Relaxed structures from a DFT study of O at the coincidence interface of Ru(0001) with Ti(0001)

They can include metastable forms and reference structures, such as a clean host or a free molecule. Learned potentials proposed many of the starting structures, and made any amorphous part.

A periodic cell (ORu96Ti52), relaxed in r2SCAN with the first 29 atoms held:
149
Lattice="10.8168 0 0 -5.4084 9.3676 0 -5.4084 3.1225 21.8611" pbc="T T T"
Ti -4.581 6.018 18.827
Ti 5.49 3.174 18.908
Ti -2.504 3.744 18.884
Ti 0.239 4.628 18.886
Ti 3.228 5.356 18.884
Ti -1.746 6.794 18.908
Ti 1.175 7.486 18.897
Ti -6.671 8.085 18.908
Ti -3.651 8.953 18.884
Ti -0.779 9.666 18.897
Ti -8.731 10.269 18.897
Ti -5.787 10.888 18.886
Ti -2.787 11.906 18.886
Ru 3.575 4.398 21.034
Ru -4.574 4.484 21.018
Ru -1.848 4.523 21.034
Ru -5.912 6.779 21.018
Ru -3.257 6.791 21.018
Ru -0.455 6.775 21.002
Ru 2.245 6.794 21.012
Ru -4.653 9.132 21.034
Ru -1.913 9.085 21.012
Ru 0.827 9.14 21.046
Ru -7.3 9.213 21.002
Ru -0.58 11.433 21.002
Ru -8.667 11.541 21.012
Ru 0.93 4.431 21.095
Ru -3.303 11.407 21.095
Ru -5.962 11.584 21.095
Ru -0.525 2.112 1.317
Ru 2.182 2.115 1.317
Ru 4.906 2.117 1.338
Ru 7.613 2.123 1.345
Ru 3.545 4.439 1.308
Ru -1.868 4.478 1.308
Ru 0.826 4.458 1.317
Ru 6.255 4.455 1.305
Ru -3.236 6.816 1.305
Ru -0.536 6.816 1.338
Ru 2.176 6.774 1.345
Ru 4.874 6.783 1.305
Ru -4.603 9.138 1.309
Ru 3.524 9.122 1.339
Ru -1.895 9.156 1.345
Ru 0.828 9.141 1.36
Ru 0.828 1.336 3.43
Ru 3.528 1.343 3.434
Ru 6.244 1.342 3.448
Ru 8.951 1.334 3.435
Ru -0.522 3.676 3.43
Ru 2.179 3.675 3.429
Ru 4.888 3.68 3.421
Ru 7.6 3.682 3.428
Ru -1.88 6.019 3.421
Ru 0.823 6.01 3.435
Ru 3.533 6.006 3.428
Ru 6.237 6.018 3.429
Ru -3.239 8.366 3.428
Ru -0.534 8.362 3.448
Ru 2.183 8.35 3.448
Ru 4.886 8.355 3.422
Ru -0.522 2.117 5.588
Ru 2.181 2.115 5.588
Ru 4.878 2.106 5.584
Ru 7.587 2.108 5.589
Ru -1.87 4.448 5.578
Ru 6.233 4.447 5.555
Ru 0.831 4.456 5.587
Ru 3.525 4.457 5.576
Ru -3.215 6.8 5.556
Ru -0.51 6.797 5.584
Ru 2.178 6.805 5.589
Ru 4.881 6.808 5.556
Ru -4.573 9.149 5.577
Ru -1.866 9.142 5.589
Ru 0.83 9.141 5.58
Ru 3.531 9.152 5.584
Ru -4.577 6.018 7.637
Ru -1.887 1.346 7.711
Ru 0.832 1.33 7.702
Ru 3.531 1.317 7.71
Ru 6.221 1.336 7.708
Ru -3.24 3.669 7.67
Ru -0.526 3.678 7.701
Ru 2.185 3.68 7.701
Ru 4.86 3.667 7.66
Ru -1.852 6 7.66
Ru 0.848 6.023 7.71
Ru 3.535 6.033 7.669
Ru -0.514 8.344 7.707
Ru -5.925 8.389 7.66
Ru -3.212 8.352 7.671
Ru 2.192 8.374 7.707
Ru 6.169 4.47 9.728
Ru -3.199 6.732 9.727
Ru 4.934 6.853 9.726
Ru 3.501 4.514 9.85
Ru 0.831 9.141 9.83
Ru -0.497 2.13 9.86
Ru 2.159 2.13 9.858
Ru 4.822 2.138 9.879
Ru 7.522 2.132 9.88
Ru -1.906 4.399 9.85
Ru 0.831 4.429 9.86
Ru -0.506 6.733 9.879
Ru 2.233 6.851 9.88
Ru -4.51 9.142 9.852
Ru -1.853 9.073 9.881
Ru 3.586 9.186 9.881
Ti -2.012 2.106 11.981
Ti 3.752 3.545 12.019
Ti -3.983 4.26 11.979
Ti -1.194 5.105 12.015
Ti 1.563 5.755 11.979
Ti 4.416 6.384 11.973
Ti -3.358 7.416 11.977
Ti -0.409 8.005 11.98
Ti 2.429 8.642 11.98
Ti -5.481 9.409 12.017
Ti -2.475 10.2 11.982
Ti 0.459 10.78 11.982
Ti 0.831 2.898 12.063
O -4.579 6.019 12.479
Ti 2.493 2.421 14.333
Ti 5.397 3.097 14.313
Ti -2.461 3.808 14.32
Ti 0.407 4.578 14.331
Ti 3.261 5.292 14.317
Ti -1.633 6.756 14.312
Ti 1.242 7.467 14.28
Ti -6.696 8.201 14.311
Ti -3.725 8.96 14.319
Ti -0.834 9.618 14.28
Ti 2.072 10.342 14.279
Ti -5.827 11.06 14.332
Ti -4.588 6.023 14.377
Ti 0.827 2.897 16.632
Ti 3.786 3.639 16.588
Ti -4.133 4.288 16.582
Ti -1.293 5.089 16.588
Ti 1.636 5.772 16.604
Ti -6.305 6.495 16.586
Ti -3.306 7.271 16.584
Ti -0.423 7.945 16.614
Ti 2.486 8.657 16.613
Ti -5.419 9.33 16.587
Ti -2.493 10.129 16.606
Ti 0.416 10.82 16.613
Ti -7.475 11.523 16.605

A periodic cell (ORu96Ti52), relaxed in r2SCAN with the first 29 atoms held:
149
Lattice="10.8168 0 0 -5.4084 9.3676 0 -5.4084 3.1225 21.8611" pbc="T T T"
Ti -4.581 6.018 18.827
Ti 5.49 3.174 18.908
Ti -2.504 3.744 18.884
Ti 0.239 4.628 18.886
Ti 3.228 5.356 18.884
Ti -1.746 6.794 18.908
Ti 1.175 7.486 18.897
Ti -6.671 8.085 18.908
Ti -3.651 8.953 18.884
Ti -0.779 9.666 18.897
Ti -8.731 10.269 18.897
Ti -5.787 10.888 18.886
Ti -2.787 11.906 18.886
Ru 3.575 4.398 21.034
Ru -4.574 4.484 21.018
Ru -1.848 4.523 21.034
Ru -5.912 6.779 21.018
Ru -3.257 6.791 21.018
Ru -0.455 6.775 21.002
Ru 2.245 6.794 21.012
Ru -4.653 9.132 21.034
Ru -1.913 9.085 21.012
Ru 0.827 9.14 21.046
Ru -7.3 9.213 21.002
Ru -0.58 11.433 21.002
Ru -8.667 11.541 21.012
Ru 0.93 4.431 21.095
Ru -3.303 11.407 21.095
Ru -5.962 11.584 21.095
Ru -0.535 2.108 1.317
Ru 2.171 2.11 1.32
Ru 4.893 2.112 1.337
Ru 7.6 2.12 1.346
Ru 3.533 4.433 1.309
Ru 6.241 4.45 1.306
Ru -1.879 4.474 1.306
Ru 0.813 4.453 1.317
Ru -3.249 6.81 1.307
Ru -0.55 6.812 1.337
Ru 2.163 6.768 1.343
Ru 4.862 6.777 1.302
Ru -4.615 9.133 1.308
Ru 3.511 9.116 1.336
Ru -1.907 9.151 1.345
Ru 0.814 9.137 1.36
Ru 0.806 1.326 3.426
Ru 3.507 1.333 3.436
Ru 6.222 1.335 3.449
Ru 8.929 1.327 3.431
Ru -0.546 3.669 3.432
Ru 2.156 3.666 3.428
Ru 4.866 3.671 3.422
Ru 7.578 3.678 3.429
Ru -1.902 6.01 3.425
Ru 0.798 6.002 3.432
Ru 3.511 5.995 3.425
Ru 6.215 6.008 3.429
Ru 2.16 8.342 3.444
Ru 4.865 8.345 3.423
Ru -3.259 8.354 3.429
Ru -0.556 8.353 3.45
Ru 4.85 6.786 5.549
Ru -0.549 2.106 5.586
Ru 2.149 2.103 5.587
Ru 4.845 2.096 5.585
Ru 7.553 2.106 5.586
Ru -1.905 4.441 5.586
Ru 0.799 4.445 5.587
Ru 3.491 4.436 5.577
Ru 6.198 4.431 5.567
Ru -3.248 6.782 5.567
Ru -0.547 6.783 5.587
Ru 2.144 6.792 5.579
Ru -4.599 9.136 5.571
Ru -1.901 9.127 5.591
Ru 0.795 9.135 5.579
Ru 3.498 9.144 5.567
Ru -4.615 5.992 7.643
Ru -5.964 8.367 7.634
Ru 0.798 1.311 7.699
Ru 3.483 1.3 7.712
Ru 6.187 1.33 7.712
Ru -1.925 1.351 7.684
Ru 4.819 3.649 7.679
Ru -3.291 3.663 7.686
Ru -0.565 3.663 7.7
Ru 2.138 3.652 7.707
Ru -1.904 5.997 7.688
Ru 0.806 6.013 7.702
Ru 3.484 6.007 7.657
Ru -3.253 8.322 7.676
Ru -0.553 8.332 7.708
Ru 2.144 8.363 7.684
Ru 4.856 6.81 9.675
Ru 3.532 9.197 9.747
Ru -1.939 4.384 9.85
Ru 0.765 4.431 9.85
Ru 6.074 4.455 9.828
Ru -3.283 6.666 9.828
Ru -4.583 9.082 9.814
Ru 0.794 9.137 9.823
Ru -0.541 2.108 9.857
Ru 2.103 2.086 9.906
Ru 4.779 2.086 9.857
Ru 7.501 2.122 9.897
Ru 3.42 4.505 9.869
Ru -0.545 6.737 9.889
Ru 2.184 6.838 9.859
Ru -1.904 9.046 9.868
Ti -1.91 2.243 11.99
Ti 3.956 3.564 11.992
Ti -3.887 4.331 11.998
Ti -1.17 5.204 12.007
Ti 1.657 5.789 11.995
Ti 4.638 6.347 11.962
Ti -3.162 7.442 12.013
Ti -0.312 8.058 11.984
Ti 2.53 8.686 11.952
Ti -5.31 9.585 12.007
Ti -2.36 10.235 11.976
Ti 0.575 10.86 11.984
Ti 0.977 3.036 12.053
O -6.511 8.159 12.463
Ti 2.587 2.46 14.318
Ti 5.505 3.176 14.283
Ti -2.398 3.875 14.318
Ti 0.453 4.634 14.335
Ti 3.344 5.282 14.312
Ti -4.465 5.984 14.312
Ti -1.566 6.793 14.293
Ti 1.316 7.513 14.31
Ti -3.625 9.002 14.34
Ti -0.754 9.682 14.269
Ti 2.157 10.392 14.301
Ti -6.531 8.228 14.366
Ti -5.716 11.125 14.356
Ti 0.882 2.932 16.632
Ti 3.834 3.644 16.581
Ti -4.09 4.32 16.58
Ti -1.254 5.113 16.587
Ti 1.684 5.789 16.61
Ti -6.227 6.473 16.573
Ti -3.298 7.261 16.562
Ti -0.399 7.968 16.611
Ti 2.532 8.671 16.622
Ti -5.359 9.368 16.619
Ti -2.453 10.145 16.613
Ti 0.457 10.842 16.611
Ti -7.431 11.559 16.611

A periodic cell (ORu96Ti52), relaxed in r2SCAN with the first 29 atoms held:
149
Lattice="10.8168 0 0 -5.4084 9.3676 0 -5.4084 3.1225 21.8611" pbc="T T T"
Ti -4.581 6.018 18.827
Ti 5.49 3.174 18.908
Ti -2.504 3.744 18.884
Ti 0.239 4.628 18.886
Ti 3.228 5.356 18.884
Ti -1.746 6.794 18.908
Ti 1.175 7.486 18.897
Ti -6.671 8.085 18.908
Ti -3.651 8.953 18.884
Ti -0.779 9.666 18.897
Ti -8.731 10.269 18.897
Ti -5.787 10.888 18.886
Ti -2.787 11.906 18.886
Ru 3.575 4.398 21.034
Ru -4.574 4.484 21.018
Ru -1.848 4.523 21.034
Ru -5.912 6.779 21.018
Ru -3.257 6.791 21.018
Ru -0.455 6.775 21.002
Ru 2.245 6.794 21.012
Ru -4.653 9.132 21.034
Ru -1.913 9.085 21.012
Ru 0.827 9.14 21.046
Ru -7.3 9.213 21.002
Ru -0.58 11.433 21.002
Ru -8.667 11.541 21.012
Ru 0.93 4.431 21.095
Ru -3.303 11.407 21.095
Ru -5.962 11.584 21.095
Ru -0.506 2.115 1.317
Ru 2.201 2.12 1.316
Ru 4.925 2.122 1.337
Ru 7.632 2.126 1.342
Ru 3.566 4.443 1.309
Ru -1.848 4.482 1.305
Ru 0.847 4.462 1.319
Ru 6.274 4.459 1.303
Ru -3.217 6.82 1.306
Ru -0.516 6.82 1.338
Ru 2.198 6.777 1.345
Ru 4.893 6.789 1.309
Ru -4.585 9.142 1.308
Ru 3.542 9.123 1.337
Ru -1.878 9.161 1.343
Ru 0.846 9.143 1.361
Ru 0.864 1.34 3.431
Ru 6.275 1.347 3.444
Ru 8.985 1.336 3.43
Ru 3.563 1.35 3.434
Ru -0.486 3.68 3.424
Ru 2.218 3.681 3.429
Ru 4.924 3.687 3.424
Ru 7.634 3.688 3.428
Ru -1.846 6.026 3.422
Ru 0.858 6.018 3.432
Ru 3.57 6.014 3.43
Ru 6.271 6.027 3.426
Ru -3.207 8.374 3.428
Ru -0.503 8.37 3.449
Ru 2.217 8.356 3.45
Ru 4.919 8.363 3.424
Ru 6.284 4.468 5.55
Ru -0.474 2.119 5.582
Ru 2.233 2.128 5.59
Ru 4.925 2.119 5.583
Ru 7.636 2.108 5.574
Ru -1.81 4.459 5.559
Ru 0.892 4.465 5.581
Ru 3.579 4.471 5.583
Ru -3.166 6.814 5.558
Ru -0.454 6.806 5.581
Ru 2.235 6.81 5.588
Ru 4.932 6.821 5.57
Ru 0.877 9.146 5.583
Ru -4.529 9.155 5.587
Ru -1.824 9.154 5.589
Ru 3.582 9.151 5.587
Ru -3.168 3.671 7.634
Ru -4.509 6.048 7.642
Ru -1.789 6.026 7.645
Ru -1.826 1.345 7.698
Ru 0.891 1.347 7.703
Ru 3.596 1.336 7.714
Ru 6.273 1.343 7.687
Ru -0.431 3.676 7.672
Ru 2.26 3.703 7.713
Ru 4.937 3.688 7.664
Ru 0.92 6.021 7.704
Ru 3.611 6.051 7.69
Ru -5.871 8.387 7.699
Ru -3.154 8.359 7.683
Ru -0.46 8.358 7.706
Ru 2.247 8.379 7.718
Ru -1.779 4.423 9.692
Ru 6.317 4.494 9.69
Ru 2.24 2.141 9.842
Ru 7.586 2.14 9.804
Ru -3.093 6.75 9.785
Ru -0.411 6.753 9.84
Ru 0.879 9.157 9.841
Ru -0.444 2.121 9.867
Ru 4.895 2.183 9.891
Ru 0.915 4.426 9.915
Ru 3.655 4.54 9.885
Ru 2.292 6.847 9.86
Ru 5.072 6.871 9.851
Ru -1.799 9.118 9.896
Ru -4.443 9.183 9.863
Ru 3.61 9.188 9.888
Ti -1.429 5.181 11.942
Ti -2.187 2.077 11.969
Ti 3.411 3.532 12.03
Ti 6.296 4.224 12.002
Ti 1.429 5.756 11.978
Ti 4.216 6.429 11.993
Ti -3.589 7.33 12.002
Ti -0.6 7.979 11.976
Ti 2.282 8.608 11.979
Ti -5.639 9.277 11.997
Ti -2.644 10.135 12.018
Ti 0.249 10.714 12.006
Ti 0.64 2.798 12.054
O -2.705 3.875 12.478
Ti 5.184 3.08 14.309
Ti 0.3 4.549 14.33
Ti 3.187 5.276 14.302
Ti -4.759 6.066 14.306
Ti -1.782 6.749 14.304
Ti 1.104 7.43 14.267
Ti -6.817 8.14 14.283
Ti -3.877 8.922 14.31
Ti -0.97 9.572 14.316
Ti 1.942 10.29 14.319
Ti 2.337 2.399 14.351
Ti -2.573 3.754 14.378
Ti -5.976 10.987 14.351
Ti 0.744 2.879 16.638
Ti 3.702 3.622 16.6
Ti -4.238 4.323 16.556
Ti -1.352 5.097 16.587
Ti 1.588 5.755 16.601
Ti -6.344 6.477 16.578
Ti -3.389 7.252 16.573
Ti -0.483 7.93 16.615
Ti 2.424 8.632 16.614
Ti -5.49 9.302 16.584
Ti -2.574 10.11 16.609
Ti 0.351 10.829 16.618
Ti -7.543 11.495 16.639

A periodic cell (ORu96Ti52), relaxed in r2SCAN with the first 29 atoms held:
149
Lattice="10.8168 0 0 -5.4084 9.3676 0 -5.4084 3.1225 21.8611" pbc="T T T"
Ti -4.581 6.018 18.827
Ti 5.49 3.174 18.908
Ti -2.504 3.744 18.884
Ti 0.239 4.628 18.886
Ti 3.228 5.356 18.884
Ti -1.746 6.794 18.908
Ti 1.175 7.486 18.897
Ti -6.671 8.085 18.908
Ti -3.651 8.953 18.884
Ti -0.779 9.666 18.897
Ti -8.731 10.269 18.897
Ti -5.787 10.888 18.886
Ti -2.787 11.906 18.886
Ru 3.575 4.398 21.034
Ru -4.574 4.484 21.018
Ru -1.848 4.523 21.034
Ru -5.912 6.779 21.018
Ru -3.257 6.791 21.018
Ru -0.455 6.775 21.002
Ru 2.245 6.794 21.012
Ru -4.653 9.132 21.034
Ru -1.913 9.085 21.012
Ru 0.827 9.14 21.046
Ru -7.3 9.213 21.002
Ru -0.58 11.433 21.002
Ru -8.667 11.541 21.012
Ru 0.93 4.431 21.095
Ru -3.303 11.407 21.095
Ru -5.962 11.584 21.095
Ru -0.528 2.115 1.317
Ru 2.18 2.117 1.318
Ru 4.903 2.12 1.337
Ru 7.609 2.126 1.345
Ru 3.544 4.441 1.308
Ru -1.871 4.481 1.308
Ru 0.824 4.461 1.317
Ru 6.251 4.458 1.306
Ru -3.239 6.818 1.304
Ru -0.539 6.819 1.337
Ru 2.174 6.776 1.345
Ru 4.872 6.786 1.306
Ru -4.606 9.14 1.309
Ru 3.521 9.124 1.339
Ru -1.898 9.158 1.346
Ru 0.826 9.144 1.36
Ru 0.824 1.339 3.428
Ru 3.525 1.346 3.432
Ru 8.944 1.338 3.434
Ru -0.528 3.682 3.428
Ru 2.176 3.68 3.425
Ru 4.883 3.685 3.424
Ru 7.593 3.689 3.425
Ru -1.886 6.024 3.423
Ru 0.818 6.015 3.434
Ru 3.53 6.01 3.428
Ru 6.231 6.022 3.432
Ru -3.243 8.367 3.429
Ru -0.538 8.366 3.449
Ru 4.881 8.358 3.422
Ru 6.239 1.346 3.451
Ru 2.178 8.354 3.45
Ru -0.529 2.123 5.574
Ru 2.176 2.124 5.581
Ru 4.871 2.117 5.582
Ru 7.578 2.12 5.586
Ru -1.883 4.458 5.576
Ru 0.826 4.465 5.582
Ru 3.519 4.463 5.58
Ru 6.222 4.456 5.566
Ru -3.226 6.801 5.559
Ru -0.518 6.801 5.582
Ru 2.175 6.809 5.59
Ru 4.875 6.813 5.565
Ru -1.874 9.145 5.588
Ru 0.825 9.146 5.581
Ru -4.582 9.152 5.574
Ru 3.527 9.156 5.58
Ru 0.825 1.336 7.684
Ru 3.519 1.323 7.699
Ru 6.214 1.345 7.707
Ru -1.9 1.356 7.696
Ru -3.258 3.686 7.676
Ru -0.543 3.694 7.684
Ru 2.175 3.688 7.696
Ru 4.852 3.675 7.681
Ru -4.592 6.024 7.657
Ru -1.866 6.014 7.668
Ru 0.842 6.033 7.705
Ru 3.534 6.042 7.682
Ru -5.936 8.39 7.674
Ru -3.222 8.351 7.666
Ru -0.52 8.351 7.703
Ru 2.187 8.382 7.708
Ru 2.145 2.141 9.843
Ru -0.514 2.175 9.751
Ru 0.794 4.437 9.841
Ru 6.114 4.497 9.806
Ru -3.215 6.716 9.767
Ru 4.946 6.886 9.799
Ru -4.496 9.148 9.82
Ru 0.828 9.149 9.833
Ru 4.816 2.119 9.864
Ru 7.52 2.149 9.863
Ru -1.913 4.407 9.857
Ru 3.464 4.519 9.862
Ru -0.505 6.752 9.874
Ru 2.226 6.86 9.884
Ru -1.867 9.077 9.868
Ru 3.551 9.207 9.866
Ti -2.005 2.113 11.955
Ti 3.922 3.526 11.99
Ti -3.945 4.272 11.996
Ti -1.202 5.145 12.008
Ti 1.593 5.768 11.979
Ti 4.459 6.295 11.992
Ti -3.313 7.385 11.994
Ti -0.395 7.996 12.001
Ti 2.43 8.581 12.012
Ti -5.565 9.122 11.955
Ti -2.378 10.167 11.952
Ti 0.522 10.791 11.989
Ti 1.008 2.959 12.059
O -5.58 10.935 12.536
Ti -4.559 6.019 14.247
Ti 5.437 3.161 14.285
Ti -2.473 3.808 14.34
Ti 3.28 5.228 14.299
Ti -1.681 6.729 14.288
Ti 1.24 7.429 14.303
Ti -6.678 8.073 14.294
Ti -3.667 8.881 14.346
Ti -0.797 9.616 14.279
Ti 2.099 10.357 14.3
Ti 2.629 2.428 14.371
Ti 0.402 4.609 14.355
Ti -5.928 11.037 14.42
Ti 0.856 2.89 16.614
Ti 3.809 3.631 16.605
Ti -4.132 4.336 16.571
Ti -1.275 5.086 16.593
Ti 1.679 5.765 16.608
Ti -6.255 6.45 16.563
Ti -3.33 7.219 16.573
Ti -0.426 7.931 16.61
Ti 2.506 8.66 16.611
Ti -5.404 9.293 16.576
Ti -2.48 10.093 16.614
Ti 0.421 10.829 16.609
Ti -7.506 11.547 16.646

A periodic cell (ORu96Ti52), relaxed in r2SCAN with the first 29 atoms held:
149
Lattice="10.8168 0 0 -5.4084 9.3676 0 -5.4084 3.1225 21.8611" pbc="T T T"
Ti -4.581 6.018 18.827
Ti 5.49 3.174 18.908
Ti -2.504 3.744 18.884
Ti 0.239 4.628 18.886
Ti 3.228 5.356 18.884
Ti -1.746 6.794 18.908
Ti 1.175 7.486 18.897
Ti -6.671 8.085 18.908
Ti -3.651 8.953 18.884
Ti -0.779 9.666 18.897
Ti -8.731 10.269 18.897
Ti -5.787 10.888 18.886
Ti -2.787 11.906 18.886
Ru 3.575 4.398 21.034
Ru -4.574 4.484 21.018
Ru -1.848 4.523 21.034
Ru -5.912 6.779 21.018
Ru -3.257 6.791 21.018
Ru -0.455 6.775 21.002
Ru 2.245 6.794 21.012
Ru -4.653 9.132 21.034
Ru -1.913 9.085 21.012
Ru 0.827 9.14 21.046
Ru -7.3 9.213 21.002
Ru -0.58 11.433 21.002
Ru -8.667 11.541 21.012
Ru 0.93 4.431 21.095
Ru -3.303 11.407 21.095
Ru -5.962 11.584 21.095
Ru -0.525 2.111 1.317
Ru 2.183 2.114 1.316
Ru 4.906 2.116 1.338
Ru 7.613 2.123 1.346
Ru 3.546 4.438 1.308
Ru -1.868 4.477 1.308
Ru 0.826 4.458 1.316
Ru 6.255 4.454 1.305
Ru -3.237 6.814 1.306
Ru -0.537 6.815 1.336
Ru 2.177 6.772 1.342
Ru 4.875 6.783 1.306
Ru -4.603 9.137 1.307
Ru 3.524 9.121 1.337
Ru -1.896 9.155 1.345
Ru 0.827 9.141 1.36
Ru 0.828 1.333 3.427
Ru 3.529 1.341 3.432
Ru 6.243 1.341 3.45
Ru 8.95 1.333 3.434
Ru -0.523 3.675 3.427
Ru 2.181 3.674 3.425
Ru 4.889 3.679 3.424
Ru 7.598 3.682 3.43
Ru -1.881 6.017 3.422
Ru 0.823 6.009 3.433
Ru 3.535 6.004 3.426
Ru 6.238 6.015 3.432
Ru 2.184 8.35 3.447
Ru -3.24 8.362 3.427
Ru -0.535 8.36 3.447
Ru 4.886 8.353 3.421
Ru -0.521 2.113 5.582
Ru 2.182 2.113 5.581
Ru 4.878 2.105 5.586
Ru 7.586 2.109 5.59
Ru -1.872 4.446 5.581
Ru 6.233 4.447 5.564
Ru 0.832 4.454 5.581
Ru 3.526 4.452 5.578
Ru -3.217 6.794 5.562
Ru -0.512 6.794 5.58
Ru 2.184 6.8 5.581
Ru 4.888 6.805 5.562
Ru -4.572 9.145 5.577
Ru -1.871 9.139 5.586
Ru 0.827 9.138 5.578
Ru 3.534 9.149 5.581
Ru 0.834 1.329 7.693
Ru 3.526 1.312 7.701
Ru 6.224 1.33 7.705
Ru -1.887 1.352 7.7
Ru -3.25 3.669 7.681
Ru -0.524 3.67 7.687
Ru 2.185 3.673 7.692
Ru 4.867 3.663 7.671
Ru -4.574 6.013 7.663
Ru -1.854 6 7.665
Ru 0.852 6.016 7.696
Ru 3.556 6.029 7.662
Ru -3.214 8.338 7.676
Ru -0.516 8.342 7.703
Ru -5.923 8.381 7.666
Ru 2.192 8.377 7.695
Ru -1.905 4.379 9.841
Ru 0.821 4.442 9.84
Ru 3.487 4.514 9.844
Ru 6.133 4.478 9.801
Ru -3.188 6.691 9.793
Ru -0.487 6.741 9.837
Ru 2.265 6.823 9.786
Ru 4.967 6.874 9.79
Ru -4.51 9.149 9.844
Ru 0.827 9.125 9.822
Ru 3.576 9.19 9.841
Ru -0.49 2.121 9.858
Ru 2.16 2.139 9.855
Ru 4.822 2.108 9.864
Ru 7.518 2.126 9.886
Ru -1.863 9.075 9.872
Ti -1.993 2.137 11.97
Ti 0.823 2.897 12.048
Ti 3.87 3.539 11.992
Ti -3.986 4.295 12.017
Ti -1.27 5.146 11.971
Ti 1.655 5.673 11.983
Ti 4.495 6.347 12.007
Ti -3.445 7.381 12.001
Ti -0.552 8.036 11.991
Ti 2.432 8.664 11.955
Ti -5.512 9.353 11.998
Ti -2.53 10.213 11.967
Ti 0.472 10.824 11.995
O 1.112 7.373 12.59
Ti 2.491 2.458 14.316
Ti 5.416 3.157 14.291
Ti -2.458 3.816 14.303
Ti 3.32 5.246 14.324
Ti -4.581 6.033 14.27
Ti -1.77 6.712 14.318
Ti -6.642 8.204 14.297
Ti -3.724 8.951 14.299
Ti -0.892 9.687 14.303
Ti 2.143 10.365 14.306
Ti -5.792 11.055 14.327
Ti 0.361 4.527 14.364
Ti 1.347 7.578 14.452
Ti 0.837 2.898 16.643
Ti 3.797 3.616 16.588
Ti -4.139 4.33 16.558
Ti -1.306 5.093 16.592
Ti 1.65 5.734 16.607
Ti -6.286 6.492 16.565
Ti -3.358 7.256 16.573
Ti -0.48 7.949 16.602
Ti -5.415 9.335 16.592
Ti -2.516 10.135 16.61
Ti 0.437 10.816 16.603
Ti -7.466 11.562 16.61
Ti 2.554 8.705 16.659
